Relaxed structures from a DFT study of a Si vacancy near the interface of HfO2 on Si(001)

They can include metastable forms and reference structures, such as a clean host or a free molecule. Learned potentials proposed many of the starting structures, and made any amorphous part.

A periodic cell (H4Hf39O90Si103, charge -2), relaxed in r2SCAN:
236
Lattice="10.8885 0 0 0 10.8885 0 -0.3885 -0.5417 31.6355" pbc="T T T"
O 1.265 9.327 0.164
O 1.121 4.144 0.292
Si 7.597 8.407 0.402
Si 0.11 10.475 0.38
Si 5.334 10.745 0.426
Si 2.349 3.086 0.553
Si 10.803 5.199 0.633
Si 5.771 4.988 0.718
Si 2.339 8.216 0.708
Si 7.375 3.184 0.758
Si 1.168 1.318 1.676
Si 9.274 9.499 1.712
Si 6.468 1.353 1.883
Si 9.232 4.048 1.926
Si 3.908 4.126 1.942
Si 6.625 6.813 1.9
Si 3.873 9.527 1.87
Si 1.065 6.751 1.981
Si 7.944 -0.011 3.142
Si 10.646 2.61 3.148
Si 2.479 0.021 3.183
Si 5.204 8.138 3.238
Si 10.557 8.16 3.223
Si 5.138 2.675 3.311
Si 2.501 5.446 3.299
Si 7.969 5.481 3.309
Si 1.081 9.534 4.544
Si 9.276 1.322 4.569
Si 1.093 4.018 4.558
Si 6.544 4.079 4.604
Si 3.826 6.822 4.644
Si 6.581 9.523 4.556
Si 3.785 1.327 4.651
Si 9.294 6.816 4.676
Si 7.912 2.698 5.943
Si 5.195 -0.036 5.953
Si 10.615 -0.028 5.952
Si 2.423 2.696 5.985
Si 5.173 5.427 5.985
Si 10.65 5.402 5.966
Si 2.429 8.178 5.956
Si 7.894 8.17 5.98
Si 1.063 1.337 7.338
Si 6.538 1.343 7.327
Si 3.79 4.065 7.344
Si 9.246 4.066 7.327
Si 1.104 6.778 7.337
Si 6.53 6.804 7.335
Si 3.809 9.513 7.325
Si 9.259 9.512 7.345
Si 2.442 -0.02 8.687
Si 7.892 -0.018 8.707
Si 5.15 2.692 8.697
Si 10.605 2.715 8.693
Si 2.448 5.426 8.732
Si 7.866 5.426 8.695
Si 5.146 8.136 8.698
Si 10.608 8.127 8.698
Si 1.102 9.485 10.05
Si 3.767 1.345 10.079
Si 9.25 1.363 10.054
Si 1.068 4.059 10.092
Si 6.467 4.088 10.068
Si 3.819 6.777 10.107
Si 9.247 6.757 10.068
Si 6.497 9.503 10.057
Si 5.12 -0.03 11.427
Si 10.663 0.012 11.377
Si 7.882 2.764 11.373
Si 7.828 8.09 11.397
Si 2.405 2.69 11.481
Si 5.082 5.375 11.534
Si 10.592 5.406 11.468
Si 2.452 8.135 11.451
Si 9.22 9.537 12.597
Si 6.446 1.457 12.673
Si 9.267 3.994 12.828
Si 1.121 6.748 12.823
Si 6.506 6.724 12.849
Si 1.018 1.381 12.868
Si 3.786 9.496 12.853
Si 3.621 4.066 12.978
Si 7.885 0.085 13.852
Si 10.58 8.203 13.946
Si 2.461 0.039 14.214
Si 5.141 2.73 14.198
Si 7.911 5.361 14.211
Si 5.127 8.072 14.207
Si -0.117 2.905 14.284
Si 2.226 5.4 14.509
Si 9.226 1.391 15.232
Si 6.667 9.534 15.164
Si 9.473 6.716 15.377
Si 1.064 9.452 15.396
Si 3.941 1.286 15.635
Si 6.511 4.03 15.645
Si 3.85 6.729 15.726
Si 0.549 5.874 16.45
Si 8.159 8.322 16.437
Si 10.3 -0.224 16.492
Si 5.59 -0.032 16.745
Si 1.99 7.758 16.718
Si 7.681 2.304 16.753
Si 5.059 5.167 17.186
O 9.174 9.519 17.165
O 6.648 1.114 17.316
O 7.058 7.684 17.41
O 1.527 2.469 17.491
Si 3.16 2.491 17.547
O 3.963 4.001 17.755
H 8.382 2.873 17.934
O 0.204 5.182 17.884
O 10.618 0.415 17.98
O 5.074 9.949 18.041
H 2.038 8.217 18.125
O 5.767 5.759 18.553
Hf 6.038 8.002 19.087
Hf 1.163 1.465 19.225
Hf 9.334 10.259 19.254
O 7.789 9.033 19.495
O 1.787 10.357 19.471
O 3.956 7.89 19.578
Hf 10.313 4.822 19.723
O 8.85 6.198 19.726
Hf 3.75 10.017 19.714
O -0.182 2.819 19.781
O 8.191 0.916 19.85
O 6.09 3.052 19.926
O 10.268 8.732 20.144
Hf 4.098 3.14 20.167
O 4.468 0.987 20.323
O 2.598 4.549 20.437
Hf 6.918 4.916 20.389
O 8.659 3.827 20.522
O 10.58 0.374 20.731
O 6.704 7.046 20.695
O 5.544 9.607 20.681
Hf 6.439 0.724 20.87
O 2.183 2.007 20.971
Hf 8.605 7.754 21.032
O 4.923 5.056 21.064
Hf 3.403 6.572 21.097
Hf 9.327 2.056 21.291
O 0.41 5.246 21.407
Hf 0.902 9.591 21.41
O 1.58 7.625 21.537
O 2.954 10.049 21.645
O 7.578 10.104 21.979
O 7.412 1.995 22.138
Hf 1.729 3.764 22.185
O 4.164 2.88 22.261
O 4.518 7.6 22.3
O 9.202 6.276 22.381
O -0.148 2.811 22.543
O 6.997 4.906 22.459
Hf 3.368 0.906 22.602
O 10.139 8.658 22.644
O 5.376 0.437 22.757
Hf 5.754 9.052 22.778
O 3.091 5.395 22.898
Hf 0.228 6.715 22.915
Hf 5.118 4.498 23.199
O 7.492 7.984 23.176
O 0.972 10.477 23.317
O 9.271 0.78 23.403
O 2.108 2.167 23.579
Hf 8.696 9.748 23.659
Hf 0.28 1.433 24.048
Hf 6.896 1.481 24.044
O 0.903 5.012 23.991
Hf 7.892 6.019 23.961
O 1.68 7.688 24.302
O 3.346 -0.268 24.418
O 6.178 3.263 24.396
O 5.782 5.996 24.481
O 6.777 10.367 24.589
O 5.018 8.58 24.728
O 9.994 6.657 24.781
Hf 2.666 5.95 24.891
O 3.728 4.194 25.066
O 8.592 4.446 25.178
Hf 1.714 9.567 25.185
O 5.156 1.378 25.543
O 0.306 2.839 25.497
O 9.002 9.607 25.641
O 8.098 1.528 25.741
Hf 10.557 4.778 25.706
O 0.818 0.398 25.794
O 7.695 7.066 25.799
Hf 4.845 10.304 25.821
Hf 5.717 7.245 26.08
Hf 4.383 2.968 26.429
O 3.69 6.807 26.446
O 1.447 5.613 26.49
Hf 9.479 7.757 26.513
O 0.424 8.671 26.718
O 3.122 9.474 26.735
Hf 7.797 3.296 26.765
O 5.929 4.191 26.891
O 6.26 9.184 27.033
Hf 8.034 -0.144 27.198
Hf 0.49 1.812 27.324
O 2.515 2.687 27.348
O 9.783 3.365 27.303
O 9.933 5.971 27.46
O 9.841 0.468 27.82
O 4.524 0.349 27.885
O 7.099 1.696 27.938
Hf 2.326 6.65 28.052
O 6.143 6.725 28.099
O 8.928 8.874 28.156
O 1.454 0.208 28.539
O 7.84 4.318 28.702
O 3.674 5.292 28.657
Hf -0.049 9.705 28.657
Hf 3.153 9.92 28.718
O 4.746 2.95 28.784
Hf 5.868 4.881 28.868
Hf 10.079 4.606 28.972
O 1.688 8.445 28.975
O 6.988 -0.436 29.145
O 0.524 2.969 29.069
O 1.2 5.361 29.146
Hf 6.417 8.493 29.138
Hf 5.676 1.155 29.236
Hf 2.497 3.626 29.152
O 4.45 8.501 29.252
O 7.481 7.386 30.516
O 10.195 10.218 30.485
O 4.467 0.026 30.642
O 2.733 2.464 30.761
O 5.352 4.869 30.791
H 7.195 2.286 30.913
O 9.75 5.109 30.872
H 2.602 6.977 31.199
O 6.077 9.061 31.618

A periodic cell (H4Hf39O90Si103, charge +2), relaxed in HSE06:
236
Lattice="10.8885 0 0 0 10.8885 0 -0.3885 -0.5417 31.6355" pbc="T T T"
O 1.261 9.263 0.202
O 1.154 4.067 0.318
Si 7.608 8.33 0.428
Si 0.142 10.44 0.434
Si 5.33 10.657 0.449
Si 2.388 3.022 0.574
Si 10.853 5.131 0.682
Si 2.34 8.155 0.731
Si 7.394 3.123 0.798
Si 5.79 4.922 0.771
Si 1.214 1.257 1.714
Si 9.29 9.433 1.718
Si 6.488 1.268 1.882
Si 9.269 3.971 1.944
Si 6.654 6.741 1.934
Si 3.885 9.443 1.899
Si 3.933 4.05 1.975
Si 1.102 6.676 2.02
Si 7.961 10.793 3.143
Si 10.678 2.532 3.165
Si 10.57 8.083 3.224
Si 2.506 10.832 3.205
Si 5.16 2.581 3.313
Si 2.533 5.366 3.325
Si 8.001 5.398 3.319
Si 5.224 8.055 3.256
Si 1.103 9.445 4.538
Si 9.302 1.232 4.561
Si 1.125 3.934 4.569
Si 6.573 3.984 4.591
Si 6.608 9.436 4.557
Si 3.819 1.236 4.659
Si 3.859 6.732 4.66
Si 9.323 6.732 4.678
Si 7.936 2.601 5.921
Si 2.449 8.086 5.944
Si 5.222 10.755 5.943
Si 10.635 10.763 5.937
Si 2.456 2.6 5.98
Si 5.208 5.323 5.976
Si 10.676 5.314 5.957
Si 7.915 8.074 5.971
Si 1.09 1.233 7.311
Si 6.571 1.239 7.299
Si 3.829 3.959 7.331
Si 9.269 3.968 7.293
Si 1.133 6.681 7.32
Si 6.56 6.699 7.319
Si 3.838 9.411 7.3
Si 9.287 9.411 7.325
Si 2.468 -0.128 8.647
Si 10.626 2.613 8.643
Si 7.905 -0.136 8.671
Si 5.189 2.57 8.67
Si 2.479 5.322 8.697
Si 7.902 5.318 8.665
Si 5.164 8.024 8.663
Si 10.629 8.021 8.671
Si 3.808 1.212 10.033
Si 9.273 1.255 9.987
Si 1.089 3.946 10.03
Si 6.494 3.987 10.027
Si 9.277 6.647 10.035
Si 1.152 9.361 10.005
Si 6.523 9.373 10.018
Si 3.842 6.666 10.067
Si 10.64 -0.144 11.279
Si 7.884 2.606 11.312
Si 5.133 -0.19 11.383
Si 2.458 2.599 11.387
Si 10.668 5.326 11.415
Si 2.477 8.004 11.423
Si 7.84 7.951 11.357
Si 5.103 5.265 11.477
Si 9.251 9.384 12.544
Si 6.447 1.311 12.609
Si 1.162 1.157 12.709
Si 9.212 4.009 12.722
Si 1.151 6.648 12.828
Si 6.514 6.591 12.81
Si 3.833 9.313 12.828
Si 3.632 3.974 12.896
Si 7.847 -0.123 13.744
Si 10.37 2.324 13.78
Si 10.569 8.072 13.946
Si 5.13 2.61 14.069
Si 2.472 -0.175 14.159
Si 7.884 5.255 14.221
Si 5.144 7.872 14.217
Si 2.269 5.277 14.47
Si 6.702 9.343 15.139
Si 9.132 1.111 15.268
Si 3.937 1.144 15.448
Si 9.432 6.614 15.388
Si 1.085 9.286 15.39
Si 6.495 3.823 15.547
Si 3.891 6.479 15.781
Si 0.485 5.768 16.461
Si 8.162 8.208 16.531
Si 10.345 10.491 16.522
Si 5.537 -0.164 16.572
Si 7.609 2.137 16.718
Si 2.022 7.567 16.677
O 6.578 0.943 17.242
Si 5.12 4.804 17.212
O 9.243 9.373 17.225
Si 3.169 2.223 17.366
O 7.034 7.64 17.53
O 1.604 2.505 17.567
O 4.873 9.769 17.735
O 4.039 3.599 17.8
O 10.595 0.436 17.917
H 8.316 2.68 17.898
O 0.099 5.199 17.927
H 2.007 8.014 18.092
O 5.93 5.196 18.554
O 3.368 1.178 18.67
Hf 6.028 8.372 19.084
Hf 1.137 1.472 19.272
Hf 9.421 10.301 19.309
Hf 3.524 10.04 19.422
O 1.522 10.2 19.436
O 3.953 7.993 19.543
O 7.799 9.197 19.499
O -0.164 2.915 19.794
Hf 10.256 4.917 19.794
O 8.302 0.959 19.911
O 8.767 6.294 19.882
O 5.724 2.404 20.048
O 5.42 10.109 20.213
Hf 4.019 3.378 20.292
O 8.569 3.859 20.437
Hf 7.007 5.18 20.402
O 10.159 8.825 20.41
O 2.598 4.855 20.495
O 6.595 7.227 20.632
O -0.23 0.51 20.747
O 2.277 2.256 20.833
Hf 6.525 0.808 20.87
O 4.992 5.083 21.05
Hf 3.405 6.75 21.15
Hf 8.438 7.964 21.225
Hf 9.375 2.15 21.321
O 2.994 10.395 21.386
O 0.362 5.362 21.468
Hf 0.929 9.7 21.476
O 1.636 7.765 21.591
O 7.551 9.971 21.973
O 7.516 2.009 22.24
O 4.103 2.998 22.299
Hf 1.727 3.949 22.271
O 4.531 7.885 22.276
O 7.028 5.054 22.477
O 9.212 6.495 22.457
O 5.332 0.512 22.633
O -0.133 2.932 22.567
Hf 3.287 0.917 22.804
O 3.176 5.578 22.938
O 10.285 8.856 22.918
Hf 0.238 6.854 23.002
Hf 5.738 9.203 23.031
O 1.269 -0.142 23.241
Hf 5.143 4.614 23.238
O 7.487 8.05 23.298
O 9.396 0.764 23.406
O 2.101 2.348 23.591
Hf 8.706 9.827 23.786
O 0.968 5.125 24.023
Hf 0.309 1.55 24.088
Hf 6.866 1.587 24.132
Hf 7.943 6.071 24.061
O 1.732 7.795 24.348
O 3.488 -0.277 24.448
O 6.112 3.34 24.406
O 5.847 6.067 24.537
O 6.728 10.459 24.561
O 10.042 6.705 24.854
O 5.077 8.618 24.872
Hf 2.715 6.064 24.974
O 3.766 4.315 25.096
O 8.648 4.484 25.254
Hf 1.763 9.622 25.3
O 0.372 2.922 25.544
O 5.149 1.435 25.621
O 8.938 9.657 25.743
O 0.857 0.472 25.775
O 8.079 1.588 25.769
Hf -0.264 4.855 25.789
O 7.765 7.099 25.882
Hf 4.894 10.354 25.997
Hf 5.797 7.262 26.197
Hf 4.446 3.088 26.462
O 3.755 6.889 26.514
O 1.513 5.726 26.562
Hf 9.535 7.809 26.605
O 0.446 8.786 26.718
O 3.139 9.581 26.799
Hf 7.902 3.329 26.888
O 6.04 4.227 26.949
O 6.306 9.203 27.121
Hf 8.117 -0.128 27.375
Hf 0.582 1.871 27.374
O 2.603 2.74 27.385
O 9.889 3.436 27.363
O 10.001 6.031 27.532
O 9.925 0.541 27.872
O 4.614 0.321 27.994
O 7.197 1.694 28.047
Hf 2.478 6.706 28.171
O 6.214 6.736 28.181
O 9.028 8.947 28.235
O 1.527 0.265 28.569
O 3.791 5.273 28.664
Hf 0.025 9.771 28.738
O 4.843 2.946 28.816
O 7.925 4.321 28.78
Hf 3.197 9.975 28.858
Hf 10.206 4.659 29.049
Hf 5.959 4.882 28.958
O 1.708 8.508 29.011
O 0.626 3.012 29.102
O 7.024 -0.455 29.249
Hf 2.597 3.64 29.215
O 1.323 5.395 29.213
O 4.368 8.378 29.194
Hf 5.761 1.175 29.334
Hf 6.361 8.486 29.254
O 7.471 7.322 30.534
O 10.268 10.269 30.548
O 4.449 -0.092 30.639
O 2.796 2.424 30.792
O 5.36 4.813 30.847
H 7.212 2.247 30.943
O 9.825 5.104 30.933
H 2.604 6.937 31.212
O 6.051 8.961 31.594

A periodic cell (H4Hf39O90Si103, charge +1, net moment 1 μB), relaxed in HSE06:
236
Lattice="10.8885 0 0 0 10.8885 0 -0.3885 -0.5417 31.6355" pbc="T T T"
O 1.253 9.257 0.193
O 1.147 4.065 0.314
Si 7.599 8.324 0.426
Si 0.135 10.436 0.433
Si 5.319 10.651 0.446
Si 2.38 3.018 0.577
Si 10.846 5.128 0.682
Si 2.33 8.151 0.733
Si 7.382 3.12 0.797
Si 5.781 4.919 0.767
Si 1.205 1.253 1.716
Si 9.281 9.43 1.717
Si 6.477 1.264 1.88
Si 9.259 3.968 1.942
Si 6.644 6.737 1.934
Si 3.874 9.44 1.899
Si 3.924 4.049 1.976
Si 1.092 6.674 2.022
Si 7.951 10.79 3.145
Si 10.667 2.529 3.165
Si 10.56 8.08 3.228
Si 2.498 10.829 3.21
Si 5.151 2.579 3.315
Si 2.523 5.363 3.328
Si 7.992 5.395 3.321
Si 5.215 8.052 3.257
Si 1.093 9.443 4.544
Si 9.292 1.229 4.565
Si 1.113 3.929 4.569
Si 6.565 3.981 4.596
Si 6.598 9.433 4.56
Si 3.809 1.235 4.664
Si 3.85 6.729 4.663
Si 9.314 6.728 4.683
Si 7.927 2.599 5.93
Si 2.44 8.083 5.95
Si 5.214 10.753 5.95
Si 10.626 10.763 5.944
Si 2.442 2.598 5.984
Si 5.197 5.32 5.98
Si 10.666 5.308 5.962
Si 7.906 8.073 5.977
Si 1.079 1.232 7.322
Si 6.561 1.237 7.309
Si 3.815 3.957 7.335
Si 9.262 3.964 7.305
Si 1.123 6.675 7.325
Si 6.551 6.695 7.324
Si 3.828 9.41 7.307
Si 9.278 9.409 7.333
Si 2.457 -0.131 8.657
Si 7.903 -0.132 8.684
Si 5.173 2.571 8.675
Si 10.617 2.61 8.661
Si 2.467 5.317 8.707
Si 7.888 5.314 8.675
Si 5.157 8.023 8.669
Si 10.623 8.016 8.677
Si 3.795 1.213 10.042
Si 9.266 1.254 10.011
Si 6.485 3.975 10.035
Si 9.27 6.642 10.042
Si 1.134 9.361 10.015
Si 6.517 9.374 10.023
Si 1.082 3.947 10.051
Si 3.833 6.664 10.073
Si 10.658 -0.13 11.305
Si 7.888 2.629 11.331
Si 5.129 -0.184 11.387
Si 2.438 2.582 11.41
Si 10.639 5.312 11.437
Si 2.467 8.004 11.425
Si 7.84 7.957 11.362
Si 5.096 5.262 11.483
Si 9.246 9.394 12.545
Si 6.452 1.308 12.609
Si 1.098 1.194 12.747
Si 9.236 3.95 12.754
Si 1.14 6.645 12.827
Si 6.515 6.59 12.81
Si 3.825 9.319 12.829
Si 3.624 3.967 12.903
Si 7.869 -0.099 13.767
Si 10.572 8.084 13.944
Si 10.589 2.554 14.032
Si 2.46 -0.152 14.136
Si 5.138 2.612 14.072
Si 7.903 5.254 14.2
Si 5.146 7.877 14.213
Si 2.261 5.277 14.479
Si 6.706 9.351 15.125
Si 9.17 1.154 15.219
Si 3.943 1.139 15.444
Si 9.44 6.619 15.382
Si 1.087 9.31 15.386
Si 6.517 3.825 15.543
Si 3.894 6.491 15.774
Si 0.506 5.782 16.443
Si 8.172 8.22 16.516
Si 10.336 10.527 16.5
Si 5.555 -0.158 16.569
Si 7.644 2.126 16.697
Si 2.029 7.592 16.669
O 6.595 0.948 17.239
Si 5.137 4.808 17.199
O 9.241 9.396 17.223
Si 3.188 2.225 17.361
O 7.057 7.647 17.534
O 1.627 2.522 17.582
O 4.061 3.598 17.814
O 4.901 9.785 17.757
O 10.615 0.441 17.92
H 8.318 2.693 17.887
O 0.12 5.216 17.92
H 2.025 8.039 18.086
O 5.943 5.205 18.551
O 3.375 1.179 18.678
Hf 6.037 8.37 19.07
Hf 1.146 1.468 19.255
Hf 9.428 10.299 19.288
Hf 3.537 10.04 19.422
O 1.536 10.201 19.445
O 3.962 7.988 19.545
O 7.798 9.207 19.508
O -0.144 2.926 19.789
Hf 10.271 4.928 19.768
O 8.311 0.96 19.894
O 8.78 6.306 19.88
O 5.722 2.392 20.056
Hf 4.019 3.372 20.271
O 5.42 10.091 20.251
O 8.576 3.868 20.406
Hf 7.012 5.19 20.382
O 10.166 8.828 20.4
O 2.6 4.85 20.489
O 6.603 7.23 20.63
O -0.228 0.513 20.745
O 2.283 2.249 20.837
Hf 6.539 0.799 20.859
O 4.996 5.077 21.039
Hf 3.41 6.746 21.141
Hf 8.448 7.966 21.216
Hf 9.382 2.166 21.282
O 3.001 10.394 21.394
O 0.366 5.36 21.462
Hf 0.934 9.703 21.468
O 1.639 7.763 21.589
O 7.558 9.975 21.98
O 7.537 2.007 22.22
O 4.101 3 22.292
Hf 1.729 3.94 22.257
O 4.533 7.87 22.279
O 7.033 5.056 22.465
O 9.216 6.493 22.456
O 5.345 0.528 22.636
O -0.137 2.922 22.562
Hf 3.297 0.931 22.792
O 3.176 5.568 22.933
O 10.282 8.851 22.912
Hf 0.242 6.85 22.994
Hf 5.737 9.204 23.01
O 1.261 -0.148 23.244
Hf 5.15 4.605 23.223
O 7.48 8.043 23.292
O 9.375 0.76 23.452
O 2.099 2.346 23.589
Hf 8.705 9.813 23.79
O 0.967 5.12 24.02
Hf 0.305 1.544 24.082
Hf 6.891 1.578 24.112
Hf 7.942 6.066 24.051
O 1.737 7.788 24.346
O 3.489 -0.271 24.44
O 6.136 3.331 24.373
O 5.847 6.058 24.533
O 6.723 10.454 24.558
O 10.044 6.701 24.852
O 5.076 8.617 24.859
Hf 2.718 6.052 24.965
O 3.774 4.303 25.097
O 8.647 4.48 25.252
Hf 1.766 9.622 25.286
O 0.367 2.917 25.541
O 5.153 1.441 25.618
O 8.927 9.649 25.749
O 0.861 0.471 25.774
O 8.069 1.576 25.786
Hf -0.265 4.851 25.783
O 7.764 7.094 25.877
Hf 4.899 10.357 25.981
Hf 5.795 7.263 26.185
Hf 4.436 3.077 26.47
O 3.756 6.883 26.506
O 1.515 5.717 26.557
Hf 9.535 7.805 26.602
O 0.443 8.786 26.706
O 3.141 9.579 26.787
Hf 7.899 3.321 26.886
O 6.037 4.211 26.945
O 6.302 9.2 27.116
Hf 8.112 -0.132 27.379
Hf 0.576 1.865 27.37
O 2.594 2.732 27.388
O 9.887 3.431 27.361
O 10.002 6.026 27.529
O 9.923 0.534 27.872
O 4.615 0.319 27.987
O 7.202 1.693 28.064
Hf 2.48 6.7 28.163
O 6.209 6.729 28.172
O 9.03 8.939 28.236
O 1.526 0.259 28.567
O 3.788 5.262 28.655
Hf 0.023 9.765 28.737
O 4.837 2.938 28.817
O 7.924 4.321 28.776
Hf 3.196 9.97 28.843
Hf 10.203 4.655 29.046
Hf 5.956 4.876 28.953
O 1.705 8.501 28.999
O 0.62 3.007 29.102
O 7.017 -0.466 29.247
Hf 2.59 3.635 29.218
O 1.322 5.39 29.21
O 4.359 8.366 29.183
Hf 6.352 8.477 29.25
Hf 5.758 1.168 29.337
O 7.461 7.316 30.531
O 10.265 10.266 30.545
O 4.441 -0.102 30.631
O 2.788 2.42 30.793
O 5.356 4.811 30.841
H 7.199 2.245 30.939
O 9.823 5.102 30.929
H 2.595 6.932 31.213
O 6.04 8.953 31.587

A periodic cell (H4Hf39O90Si103, charge -1, net moment 1 μB), relaxed in HSE06:
236
Lattice="10.8885 0 0 0 10.8885 0 -0.3885 -0.5417 31.6355" pbc="T T T"
O 6.457 9.586 0.001
O 1.288 9.337 0.189
O 1.136 4.134 0.318
Si 7.6 8.403 0.421
Si 0.132 10.483 0.402
Si 5.339 10.732 0.451
Si 2.366 3.084 0.577
Si 5.789 4.986 0.737
Si 10.826 5.195 0.658
Si 2.352 8.223 0.738
Si 7.391 3.188 0.792
Si 1.187 1.32 1.702
Si 9.288 9.499 1.719
Si 6.481 1.348 1.897
Si 9.253 4.049 1.949
Si 6.64 6.811 1.919
Si 3.885 9.526 1.903
Si 3.927 4.126 1.959
Si 1.083 6.75 2.002
Si 2.495 0.026 3.206
Si 7.963 -0.012 3.151
Si 10.667 2.612 3.167
Si 10.57 8.161 3.232
Si 5.155 2.672 3.322
Si 2.524 5.448 3.315
Si 7.989 5.483 3.322
Si 5.223 8.136 3.258
Si 9.294 1.32 4.579
Si 1.117 4.019 4.571
Si 6.565 4.078 4.608
Si 1.098 9.533 4.552
Si 6.603 9.524 4.566
Si 3.805 1.329 4.666
Si 3.848 6.821 4.66
Si 9.314 6.818 4.687
Si 7.932 2.699 5.946
Si 5.218 -0.035 5.958
Si 10.635 -0.029 5.958
Si 2.448 2.699 5.995
Si 5.199 5.425 5.99
Si 10.672 5.404 5.972
Si 2.448 8.179 5.961
Si 7.916 8.172 5.987
Si 1.086 1.337 7.338
Si 6.56 1.344 7.327
Si 3.821 4.065 7.348
Si 9.268 4.066 7.327
Si 1.128 6.777 7.34
Si 6.556 6.804 7.337
Si 3.831 9.514 7.325
Si 9.283 9.51 7.349
Si 2.464 -0.019 8.682
Si 7.915 -0.017 8.7
Si 5.179 2.692 8.701
Si 10.63 2.717 8.688
Si 2.476 5.426 8.727
Si 7.892 5.428 8.694
Si 5.169 8.136 8.691
Si 10.632 8.125 8.698
Si 9.274 1.364 10.04
Si 1.127 9.485 10.042
Si 6.523 9.503 10.045
Si 3.79 1.345 10.072
Si 1.098 4.059 10.081
Si 6.496 4.093 10.069
Si 3.845 6.778 10.097
Si 9.279 6.75 10.068
Si 5.147 -0.029 11.41
Si 10.679 0.008 11.357
Si 7.926 2.772 11.363
Si 2.477 8.132 11.435
Si 7.854 8.087 11.378
Si 2.424 2.687 11.471
Si 5.102 5.38 11.527
Si 10.639 5.406 11.466
Si 6.482 1.461 12.639
Si 9.246 9.527 12.578
Si 1.028 1.375 12.845
Si 9.325 3.987 12.824
Si 1.167 6.746 12.826
Si 6.538 6.725 12.83
Si 3.817 9.488 12.826
Si 3.637 4.066 12.965
Si 7.904 0.079 13.813
Si 10.616 8.204 13.928
Si 2.47 0.024 14.164
Si 5.182 2.74 14.153
Si 7.968 5.369 14.169
Si 5.156 8.072 14.183
Si -0.082 2.879 14.305
Si 2.268 5.381 14.544
Si 6.668 9.564 15.133
Si 9.237 1.361 15.21
Si 9.498 6.732 15.358
Si 1.094 9.446 15.385
Si 3.943 1.291 15.551
Si 6.585 4.037 15.587
Si 3.903 6.731 15.72
Si 8.165 8.341 16.4
Si 10.318 -0.239 16.487
Si 0.557 5.874 16.452
Si 5.568 -0.023 16.733
Si 7.688 2.282 16.716
Si 2.024 7.742 16.697
Si 3.03 3.052 16.943
Si 5.221 5.225 17.144
O 9.195 9.516 17.163
O 6.625 1.123 17.291
O 7.035 7.69 17.328
O 4.204 3.992 17.732
H 8.375 2.84 17.909
O 0.202 5.159 17.876
O 10.645 0.436 17.967
O 5.047 9.906 17.977
H 2.067 8.213 18.101
O 2.482 2.354 18.328
O 5.879 5.777 18.546
Hf 6.058 8.004 19.033
Hf 9.296 10.244 19.25
Hf 1.075 1.373 19.398
O 7.795 8.99 19.415
O 1.748 10.296 19.52
O 3.983 7.882 19.561
O -0.218 2.826 19.728
Hf 10.26 4.853 19.734
Hf 3.751 9.988 19.698
O 8.151 0.899 19.846
O 8.778 6.188 19.777
O 4.392 1.058 19.962
O 6.048 3.009 20.049
Hf 4.01 3.177 20.125
O 10.208 8.767 20.235
O 2.551 4.568 20.448
Hf 6.928 4.968 20.412
O 8.626 3.812 20.506
O 5.555 9.719 20.621
O 10.553 0.39 20.739
O 6.656 7.1 20.718
Hf 6.324 0.912 20.757
O 2.134 1.967 21.032
O 4.891 5.065 21.012
Hf 3.409 6.604 21.109
Hf 8.511 7.852 21.134
Hf 9.29 2.056 21.286
O 0.367 5.253 21.417
Hf 0.91 9.572 21.444
O 1.572 7.632 21.545
O 2.993 10.082 21.626
O 7.68 9.905 21.887
O 7.42 1.958 22.143
O 4.08 2.901 22.195
Hf 1.707 3.793 22.215
O 4.505 7.655 22.29
O 9.18 6.326 22.399
O -0.173 2.807 22.525
O 6.968 4.924 22.46
O 5.331 0.506 22.626
Hf 3.284 0.9 22.686
Hf 5.775 9.106 22.731
O 10.196 8.693 22.758
O 3.083 5.427 22.896
Hf 0.201 6.726 22.934
Hf 5.078 4.514 23.175
O 7.475 7.959 23.232
O 1.069 -0.308 23.271
O 9.26 0.763 23.433
O 2.084 2.238 23.629
Hf 8.677 9.743 23.694
O 0.899 5.025 24
Hf 7.882 6.003 23.992
Hf 0.259 1.461 24.056
Hf 6.871 1.485 24.05
O 6.053 3.23 24.337
O 1.67 7.709 24.31
O 3.357 -0.25 24.443
O 6.724 10.354 24.411
O 5.781 5.978 24.486
O 5.025 8.582 24.728
O 9.979 6.637 24.806
Hf 2.655 5.973 24.903
O 3.716 4.224 25.058
O 8.582 4.407 25.206
Hf 1.709 9.574 25.213
O 0.288 2.843 25.515
O 5.177 1.345 25.577
Hf 10.55 4.784 25.734
O 8.9 9.594 25.689
O 0.797 0.402 25.775
O 8.018 1.495 25.776
O 7.697 7.028 25.828
Hf 4.84 10.276 25.848
Hf 5.721 7.243 26.071
Hf 4.399 2.979 26.39
O 3.694 6.815 26.45
O 1.453 5.632 26.503
Hf 9.467 7.758 26.538
O 0.395 8.708 26.693
O 3.111 9.489 26.74
Hf 7.834 3.269 26.845
O 5.964 4.14 26.899
O 6.265 9.178 27.028
Hf 8.056 -0.154 27.298
Hf 0.521 1.81 27.336
O 2.546 2.675 27.341
O 9.818 3.372 27.337
O 9.948 5.974 27.484
O 9.873 0.471 27.843
O 4.551 0.307 27.919
O 7.164 1.682 28.041
Hf 2.365 6.635 28.073
O 6.139 6.705 28.1
O 8.958 8.877 28.192
O 1.476 0.2 28.539
O 3.707 5.259 28.645
O 7.857 4.314 28.724
Hf -0.028 9.704 28.682
Hf 3.163 9.915 28.747
O 4.765 2.922 28.794
Hf 5.878 4.858 28.884
Hf 10.129 4.611 29.002
O 1.687 8.436 28.954
O 0.566 2.962 29.07
O 6.978 -0.478 29.171
Hf 2.536 3.6 29.161
O 1.243 5.345 29.159
O 4.419 8.449 29.241
Hf 6.387 8.457 29.157
Hf 5.685 1.136 29.271
O 7.461 7.379 30.532
O 10.233 10.232 30.505
O 4.465 -0.01 30.653
O 2.748 2.46 30.785
O 5.369 4.847 30.803
H 7.215 2.292 30.949
O 9.788 5.109 30.892
H 2.619 6.995 31.226
